Relaxed structures from a DFT study of W(CO)6 adsorbed on fluorinated monoclinic HfO2(-111), with 18.3 F per nm²

They can include metastable forms and reference structures, such as a clean host or a free molecule. Learned potentials proposed many of the starting structures, and made any amorphous part.

A slab (C6F48Hf36O54W), relaxed in r2SCAN+rVV10 with the first 48 atoms held:
145
Lattice="11.8704 0 0 -4.9449 11.0328 0 0 0 32" pbc="T T F"
F 9.338 1.95 5.002
F 3.736 5.632 5
F -1.868 9.308 5
F 0.893 5.012 5.549
F 6.496 1.331 5.55
F 7.156 8.689 5.55
F 2.478 2.905 5.79
F 8.741 6.584 5.793
F 3.136 10.257 5.793
F -0.059 2.375 5.91
F 6.208 6.051 5.912
F 0.603 9.726 5.913
F 7.902 3.656 6.112
F 2.297 7.333 6.113
F -3.308 11.009 6.113
F 10.588 0.273 6.436
F 4.982 3.952 6.436
F -0.624 7.63 6.437
O 4.238 0.622 6.831
Hf 9.644 2.478 6.787
O -1.368 4.301 6.831
Hf 4.039 6.155 6.787
O 4.898 7.978 6.832
Hf -1.566 9.832 6.787
Hf 6.326 0.195 7.047
Hf 0.721 3.875 7.045
Hf 6.986 7.552 7.046
Hf 3.796 2.488 7.232
Hf -1.809 6.166 7.234
Hf 4.457 9.844 7.234
F 8.348 0.873 7.5
F 2.743 4.551 7.499
F -2.862 8.229 7.502
Hf 0.484 0.349 7.714
Hf 6.749 4.027 7.713
Hf 1.143 7.705 7.713
F 1.806 2.053 7.871
O 5.873 2.157 7.941
F 8.072 5.729 7.873
O 0.267 5.835 7.941
F 2.467 9.407 7.875
O 6.533 9.512 7.942
O -0.677 2.062 8.205
O 5.588 5.74 8.205
O -0.017 9.419 8.206
O 8.494 3.226 8.455
O 2.889 6.904 8.455
O -2.716 10.583 8.455
O 3.811 2.909 9.173
O -1.792 6.594 9.167
O 4.473 10.266 9.184
O 6.612 0.211 9.504
O 0.998 3.879 9.481
O 7.258 7.559 9.482
O 0.208 0.251 9.82
O 6.482 3.925 9.817
O 0.872 7.609 9.817
Hf 5.487 1.983 10.111
Hf -0.097 5.647 10.086
Hf 6.162 9.33 10.111
O 4.205 0.423 10.264
Hf -0.288 2.315 10.295
O -1.401 4.099 10.254
Hf 5.971 5.987 10.288
O 4.873 7.774 10.287
Hf 0.374 9.678 10.303
O 9.628 1.683 10.539
Hf 8.537 3.475 10.496
O 4.021 5.363 10.507
Hf 2.921 7.14 10.508
O -1.568 9.04 10.546
Hf -2.679 10.824 10.515
Hf 8.363 0.113 10.736
Hf 2.757 3.805 10.73
Hf -2.86 7.485 10.708
O 1.766 1.849 10.98
O 8.025 5.528 10.984
O 2.429 9.202 10.99
O 1.632 5.576 11.335
O -3.957 9.256 11.331
O 7.245 1.904 11.366
O -1.18 6.527 11.628
O 4.454 2.888 11.657
O 5.092 10.202 11.688
O -0.256 2.6 12.335
O 5.981 6.173 12.347
O 0.434 9.992 12.349
O 2.626 0.038 12.618
O 8.873 3.707 12.602
O 3.27 7.349 12.587
O -3.235 7.286 12.842
F 0.162 0.075 12.918
O 2.354 3.628 12.862
F 0.792 7.443 12.913
O 3.048 10.956 12.905
Hf 1.476 1.771 13.064
Hf 7.738 5.438 13.079
Hf 2.149 9.098 13.073
F 6.422 3.693 13.171
F -0.123 4.908 13.308
F 6.216 8.528 13.309
F 5.478 1.329 13.425
Hf 7.628 1.913 13.599
Hf -1.18 6.961 13.565
Hf 4.377 3.31 13.669
Hf 1.904 5.623 13.73
Hf -3.629 9.259 13.741
Hf 5.157 10.626 13.658
O 9.668 1.49 13.849
O -1.528 8.85 13.882
O 3.959 5.211 13.962
Hf 4.854 6.99 14.022
Hf -1.4 3.332 14.052
Hf -0.729 10.702 14.06
F 3.966 9.059 14.252
F 3.18 1.793 14.383
F -2.36 5.476 14.366
F 0.319 2.113 14.682
F 6.624 5.891 14.693
F 1.054 9.557 14.691
F 8.377 3.338 14.906
F 2.624 7.145 14.885
F 0.147 6.552 15
F 6.642 10.136 14.967
F -2.79 10.676 14.952
F 7.183 1.036 15.217
F 1.745 4.466 15.228
F 8.192 8.068 15.227
F 5.295 3.131 15.336
F -1.071 3.816 15.844
F 5.103 7.496 15.836
F 4.527 0.127 15.87
O 4.448 10.839 15.972
C 3.805 10.517 16.889
O 0.376 8.476 17.202
C 1.253 9.064 17.629
O 6.093 1.779 18.1
C 6.67 0.812 18.262
W 2.785 10.097 18.545
C 3.808 8.325 18.752
O 4.365 7.338 18.863
C 9.182 0.053 19.597
O 9.99 0.598 20.191
C 1.814 9.791 20.35
O 1.299 9.644 21.356

A slab (C6F48Hf36O54W), relaxed in r2SCAN+rVV10 with the first 48 atoms held:
145
Lattice="11.8704 0 0 -4.9449 11.0328 0 0 0 32" pbc="T T F"
F 9.338 1.95 5.002
F 3.736 5.632 5
F -1.868 9.308 5
F 0.893 5.012 5.549
F 6.496 1.331 5.55
F 7.156 8.689 5.55
F 2.478 2.905 5.79
F 8.741 6.584 5.793
F 3.136 10.257 5.793
F -0.059 2.375 5.91
F 6.208 6.051 5.912
F 0.603 9.726 5.913
F 7.902 3.656 6.112
F 2.297 7.333 6.113
F -3.308 11.009 6.113
F 10.588 0.273 6.436
F 4.982 3.952 6.436
F -0.624 7.63 6.437
O 4.238 0.622 6.831
Hf 9.644 2.478 6.787
O -1.368 4.301 6.831
Hf 4.039 6.155 6.787
O 4.898 7.978 6.832
Hf -1.566 9.832 6.787
Hf 6.326 0.195 7.047
Hf 0.721 3.875 7.045
Hf 6.986 7.552 7.046
Hf 3.796 2.488 7.232
Hf -1.809 6.166 7.234
Hf 4.457 9.844 7.234
F 8.348 0.873 7.5
F 2.743 4.551 7.499
F -2.862 8.229 7.502
Hf 0.484 0.349 7.714
Hf 6.749 4.027 7.713
Hf 1.143 7.705 7.713
F 1.806 2.053 7.871
O 5.873 2.157 7.941
F 8.072 5.729 7.873
O 0.267 5.835 7.941
F 2.467 9.407 7.875
O 6.533 9.512 7.942
O -0.677 2.062 8.205
O 5.588 5.74 8.205
O -0.017 9.419 8.206
O 8.494 3.226 8.455
O 2.889 6.904 8.455
O -2.716 10.583 8.455
O 3.812 2.91 9.182
O -1.794 6.587 9.175
O 4.474 10.273 9.167
O 6.598 0.204 9.482
O 1.007 3.889 9.503
O 7.263 7.556 9.482
O 0.212 0.254 9.817
O 6.474 3.929 9.819
O 0.876 7.603 9.817
Hf 5.502 1.975 10.109
Hf -0.118 5.661 10.112
Hf 6.169 9.325 10.086
O 4.213 0.419 10.286
Hf -0.286 2.323 10.303
O -1.4 4.1 10.263
Hf 5.977 5.993 10.295
O 4.864 7.777 10.254
Hf 0.365 9.666 10.289
O 9.642 1.685 10.547
Hf 8.531 3.469 10.515
O 4.023 5.361 10.539
Hf 2.932 7.153 10.495
O -1.584 9.041 10.508
Hf -2.684 10.818 10.509
Hf 8.35 0.13 10.707
Hf 2.758 3.79 10.734
Hf -2.849 7.483 10.731
O 1.768 1.847 10.99
O 8.031 5.526 10.98
O 2.419 9.206 10.984
O 7.253 1.901 11.331
O -3.973 9.254 11.336
O 1.64 5.582 11.366
O 5.085 10.204 11.628
O 4.432 2.846 11.686
O -1.151 6.566 11.657
O -0.225 2.636 12.35
O 6.011 6.28 12.335
O 0.375 9.851 12.347
O 8.891 3.716 12.618
O 3.267 7.386 12.601
O -2.333 11.031 12.588
O 3.03 10.964 12.841
F 0.132 0.088 12.914
O 2.388 3.601 12.904
F 6.427 3.754 12.916
O -3.251 7.305 12.863
Hf 1.488 1.744 13.075
Hf 7.742 5.448 13.064
Hf 2.132 9.117 13.079
F 0.816 7.372 13.171
F 5.553 1.172 13.309
F 6.142 8.586 13.309
F -0.128 5.007 13.425
Hf 2.023 5.592 13.596
Hf 5.085 10.639 13.566
Hf 7.581 1.904 13.739
Hf 4.497 3.272 13.656
Hf -1.229 6.988 13.669
Hf -3.702 9.3 13.731
O 4.064 5.169 13.841
O 9.682 1.496 13.881
O -1.647 8.89 13.961
Hf -0.752 10.669 14.026
Hf -1.389 3.346 14.06
Hf 4.865 7.011 14.05
F 3.305 1.709 14.261
F -2.424 5.47 14.383
F 3.905 9.154 14.366
F 0.392 2.2 14.693
F 6.583 5.789 14.682
F 1.019 9.569 14.693
F 2.773 7.013 14.906
F -2.982 10.823 14.884
F 5.983 2.78 14.964
F 8.418 3.322 14.951
F 6.41 10.23 15.001
F 7.531 0.713 15.226
F 1.577 4.711 15.213
F 8.009 8.143 15.228
F -0.309 6.811 15.336
F 4.437 0.135 15.841
F 5.193 7.491 15.844
F -1.082 3.796 15.873
O 3.804 3.508 15.97
C 3.169 3.229 16.906
O -0.145 1.081 17.242
C 0.692 1.721 17.675
O 0.411 5.488 18.029
C 1.024 4.549 18.219
W 2.156 2.86 18.576
C 3.273 1.162 18.881
O 3.894 0.221 19.043
C 3.54 3.98 19.589
O 4.308 4.605 20.157
C 1.172 2.584 20.381
O 0.647 2.452 21.383

A slab (C6F48Hf36O54W), relaxed in r2SCAN+rVV10 with the first 48 atoms held:
145
Lattice="11.8704 0 0 -4.9449 11.0328 0 0 0 32" pbc="T T F"
F 9.338 1.95 5.002
F 3.736 5.632 5
F -1.868 9.308 5
F 0.893 5.012 5.549
F 6.496 1.331 5.55
F 7.156 8.689 5.55
F 2.478 2.905 5.79
F 8.741 6.584 5.793
F 3.136 10.257 5.793
F -0.059 2.375 5.91
F 6.208 6.051 5.912
F 0.603 9.726 5.913
F 7.902 3.656 6.112
F 2.297 7.333 6.113
F -3.308 11.009 6.113
F 10.588 0.273 6.436
F 4.982 3.952 6.436
F -0.624 7.63 6.437
O 4.238 0.622 6.831
Hf 9.644 2.478 6.787
O -1.368 4.301 6.831
Hf 4.039 6.155 6.787
O 4.898 7.978 6.832
Hf -1.566 9.832 6.787
Hf 6.326 0.195 7.047
Hf 0.721 3.875 7.045
Hf 6.986 7.552 7.046
Hf 3.796 2.488 7.232
Hf -1.809 6.166 7.234
Hf 4.457 9.844 7.234
F 8.348 0.873 7.5
F 2.743 4.551 7.499
F -2.862 8.229 7.502
Hf 0.484 0.349 7.714
Hf 6.749 4.027 7.713
Hf 1.143 7.705 7.713
F 1.806 2.053 7.871
O 5.873 2.157 7.941
F 8.072 5.729 7.873
O 0.267 5.835 7.941
F 2.467 9.407 7.875
O 6.533 9.512 7.942
O -0.677 2.062 8.205
O 5.588 5.74 8.205
O -0.017 9.419 8.206
O 8.494 3.226 8.455
O 2.889 6.904 8.455
O -2.716 10.583 8.455
O 3.814 2.918 9.165
O -1.794 6.588 9.183
O 4.472 10.265 9.175
O 6.604 0.202 9.482
O 0.993 3.882 9.479
O 7.271 7.564 9.504
O 0.216 0.246 9.817
O 6.477 3.932 9.817
O 0.868 7.607 9.818
Hf 5.508 1.971 10.086
Hf -0.103 5.652 10.106
Hf 6.148 9.338 10.113
O 4.204 0.422 10.251
Hf -0.296 2.311 10.287
O -1.392 4.097 10.282
Hf 5.981 5.999 10.308
O 4.866 7.777 10.266
Hf 0.372 9.671 10.293
O 9.626 1.687 10.509
Hf 8.525 3.467 10.51
O 4.038 5.363 10.549
Hf 2.927 7.147 10.514
O -1.582 9.038 10.542
Hf -2.674 10.828 10.495
Hf 8.362 0.129 10.731
Hf 2.746 3.807 10.705
Hf -2.85 7.465 10.736
O 1.758 1.851 10.98
O 8.032 5.524 10.999
O 2.425 9.204 10.981
O 7.238 1.9 11.337
O 1.648 5.579 11.329
O -3.965 9.257 11.367
O 4.423 2.848 11.626
O -1.174 6.521 11.681
O 5.116 10.243 11.659
O -0.286 2.497 12.346
O 0.41 9.969 12.333
O 6.044 6.316 12.356
O 2.611 0.035 12.599
O 8.881 3.68 12.588
O 3.285 7.395 12.617
O 2.367 3.611 12.838
F 6.395 3.762 12.912
O -3.216 7.274 12.908
F 0.819 7.436 12.905
O 3.016 10.984 12.862
Hf 1.472 1.764 13.074
Hf 7.751 5.418 13.095
Hf 2.14 9.126 13.065
F 0.162 0.014 13.171
F 5.483 1.242 13.312
F -0.054 4.855 13.308
F 6.141 8.685 13.432
Hf 4.42 3.287 13.565
Hf -1.111 6.946 13.646
Hf -3.586 9.261 13.608
Hf 7.512 1.947 13.724
Hf 1.975 5.587 13.732
Hf 5.04 10.668 13.67
O -1.538 8.846 13.832
O 4.068 5.176 13.879
O 9.562 1.535 13.963
Hf -1.41 3.316 14.027
Hf -0.74 10.69 14.026
Hf 4.877 7.023 14.066
F -2.295 5.393 14.275
F 3.242 1.799 14.365
F 3.839 9.155 14.383
F 0.362 2.209 14.69
F 6.632 5.854 14.704
F 0.968 9.454 14.677
F 8.22 3.476 14.872
F 2.806 7.007 14.948
F -2.82 10.68 14.908
F 5.731 2.896 15.013
F 0.378 6.47 14.96
F 7.335 0.796 15.224
F 1.917 4.399 15.221
F 7.864 8.375 15.223
F 5.967 10.488 15.334
F 4.545 0.14 15.828
F -1.161 3.795 15.84
F 5.176 7.494 15.866
O -1.797 7.198 15.978
C -1.569 7.756 16.974
O 1.656 9.669 17.565
O 2.278 0.306 17.814
C 0.642 9.329 17.956
C -2.118 10.386 18.106
W -1.161 8.655 18.699
C -0.227 6.944 19.332
C -2.939 7.973 19.462
O 0.288 5.988 19.681
O 7.944 7.586 19.881
C -0.72 9.549 20.519
O -0.477 10.03 21.522

A slab (C6F48Hf36O54W), relaxed in r2SCAN+rVV10 with the first 48 atoms held:
145
Lattice="11.8704 0 0 -4.9449 11.0328 0 0 0 32" pbc="T T F"
F 9.338 1.95 5.002
F 3.736 5.632 5
F -1.868 9.308 5
F 0.893 5.012 5.549
F 6.496 1.331 5.55
F 7.156 8.689 5.55
F 2.478 2.905 5.79
F 8.741 6.584 5.793
F 3.136 10.257 5.793
F -0.059 2.375 5.91
F 6.208 6.051 5.912
F 0.603 9.726 5.913
F 7.902 3.656 6.112
F 2.297 7.333 6.113
F -3.308 11.009 6.113
F 10.588 0.273 6.436
F 4.982 3.952 6.436
F -0.624 7.63 6.437
O 4.238 0.622 6.831
Hf 9.644 2.478 6.787
O -1.368 4.301 6.831
Hf 4.039 6.155 6.787
O 4.898 7.978 6.832
Hf -1.566 9.832 6.787
Hf 6.326 0.195 7.047
Hf 0.721 3.875 7.045
Hf 6.986 7.552 7.046
Hf 3.796 2.488 7.232
Hf -1.809 6.166 7.234
Hf 4.457 9.844 7.234
F 8.348 0.873 7.5
F 2.743 4.551 7.499
F -2.862 8.229 7.502
Hf 0.484 0.349 7.714
Hf 6.749 4.027 7.713
Hf 1.143 7.705 7.713
F 1.806 2.053 7.871
O 5.873 2.157 7.941
F 8.072 5.729 7.873
O 0.267 5.835 7.941
F 2.467 9.407 7.875
O 6.533 9.512 7.942
O -0.677 2.062 8.205
O 5.588 5.74 8.205
O -0.017 9.419 8.206
O 8.494 3.226 8.455
O 2.889 6.904 8.455
O -2.716 10.583 8.455
O 3.81 2.91 9.174
O -1.79 6.595 9.167
O 4.473 10.266 9.181
O 6.609 0.21 9.501
O 1 3.881 9.484
O 7.259 7.559 9.479
O 0.209 0.25 9.819
O 6.48 3.924 9.817
O 0.872 7.608 9.817
Hf 5.488 1.983 10.111
Hf -0.095 5.649 10.088
Hf 6.163 9.328 10.104
O -1.402 4.1 10.248
O 4.205 0.422 10.268
Hf -0.29 2.316 10.293
Hf 5.97 5.988 10.289
O 4.873 7.774 10.28
Hf 0.375 9.676 10.308
O 9.628 1.683 10.54
Hf 8.536 3.475 10.497
O 4.021 5.366 10.512
Hf 2.921 7.148 10.512
O -1.568 9.039 10.549
Hf -2.678 10.823 10.514
Hf 8.357 0.113 10.73
Hf 2.757 3.808 10.73
Hf -2.859 7.481 10.706
O 1.766 1.848 10.979
O 8.021 5.529 10.98
O 2.424 9.203 10.995
O 1.636 5.581 11.341
O -3.958 9.253 11.331
O 7.245 1.903 11.364
O -1.178 6.524 11.63
O 4.452 2.886 11.657
O 5.09 10.2 11.675
O -0.25 2.616 12.33
O 5.979 6.176 12.348
O 0.437 9.99 12.356
O 2.62 0.033 12.618
O 8.877 3.721 12.598
O 3.286 7.377 12.594
O -3.236 7.283 12.838
F 0.156 0.082 12.896
O 2.355 3.63 12.863
F 0.798 7.436 12.92
O 3.049 10.952 12.892
Hf 1.478 1.77 13.06
Hf 7.734 5.44 13.078
Hf 2.147 9.104 13.096
F 6.424 3.691 13.154
F -0.122 4.915 13.323
F 6.197 8.53 13.297
F 5.478 1.323 13.425
Hf 7.614 1.903 13.611
Hf -1.181 6.961 13.569
Hf 5.15 10.628 13.632
Hf 4.381 3.31 13.665
Hf 1.908 5.62 13.731
Hf -3.631 9.26 13.718
O 9.664 1.494 13.812
O -1.539 8.849 13.876
Hf -1.408 3.332 14.033
O 3.96 5.21 13.962
Hf 4.853 6.997 14.034
Hf -0.732 10.697 14.067
F 3.958 9.104 14.311
F 3.182 1.794 14.373
F -2.359 5.473 14.374
F 0.298 2.087 14.667
F 6.619 5.878 14.693
F 1.019 9.521 14.704
F 8.369 3.324 14.905
F 2.639 7.138 14.883
F 6.646 10.133 14.942
F -2.804 10.675 14.949
F 0.135 6.572 15.017
F 7.215 0.972 15.204
F 1.725 4.466 15.227
F 8.176 8.071 15.209
F 5.327 3.115 15.318
F 5.129 7.501 15.839
F 4.506 0.131 15.87
F -1.089 3.756 15.851
O 4.557 10.999 16.035
C 10.126 0.245 16.977
O 1.794 1.943 17.066
C 0.891 1.481 17.584
O 7.632 8.814 18.216
C 7.136 9.827 18.375
W 11.19 0.633 18.615
C 10.316 2.49 18.772
O 9.826 3.515 18.85
C 4.75 10.834 19.742
C 0.392 0.937 20.363
O 3.921 10.369 20.374
O 0.971 1.088 21.332
